Relaxed surfaces of Hf2ZnN (Cmcm)

Miller indices refer to the conventional cell with roughly a = 3.2 Å, b = 17.1 Å, c = 4.4 Å. A slab's termination, or an adsorbate's site, needn't be the most stable one. Unless it was free, the lattice is the bulk crystal's, which may come from another functional.

A (010) slab with Zn2 beyond the crystal's formula (Hf16N8Zn10), relaxed in r2SCAN:
34
Lattice="3.2271 0 0 0 8.7515 0 0 0 33.2695" pbc="T T F"
Zn 0 3.281 7.698
Zn 0 1.026 8.84
Zn 0 5.536 8.84
Hf 1.614 3.281 9.967
Hf 1.614 7.655 9.961
N 0 7.656 11.51
N 0 3.281 11.558
Hf 0 1.092 11.679
Hf 0 5.469 11.681
Hf 1.614 3.28 13.107
Hf 1.614 7.656 13.087
N 1.614 1.095 13.268
N 1.614 5.465 13.27
Hf 0 1.082 14.822
Hf 0 5.48 14.826
Zn 1.614 3.279 15.977
Zn 1.614 7.66 15.979
Zn 1.614 1.097 17.293
Zn 1.614 5.467 17.29
Hf 0 3.294 18.448
Hf 0 7.647 18.443
N 1.614 3.28 20.002
N 1.614 7.662 19.999
Hf 1.614 1.095 20.162
Hf 1.614 5.471 20.183
Hf 0 3.284 21.59
Hf 0 7.658 21.589
N 0 1.095 21.712
N 0 5.471 21.759
Hf 1.614 1.095 23.303
Hf 1.614 5.472 23.309
Zn 0 3.349 24.43
Zn 0 7.591 24.43
Zn 0 1.094 25.572

A (010) slab with Zn2 beyond the crystal's formula (Hf4N2Zn4), relaxed in r2SCAN:
10
Lattice="3.2271 0 0 0 4.3757 0 0 0 24.7942" pbc="T T F"
Zn 0 3.282 7.653
Zn 0 1.094 8.86
Hf 1.614 3.282 9.937
N 0 3.282 11.562
Hf 0 1.094 11.689
Hf 1.614 3.282 13.105
N 1.614 1.094 13.232
Hf 0 1.094 14.858
Zn 1.614 3.282 15.934
Zn 1.614 1.094 17.141
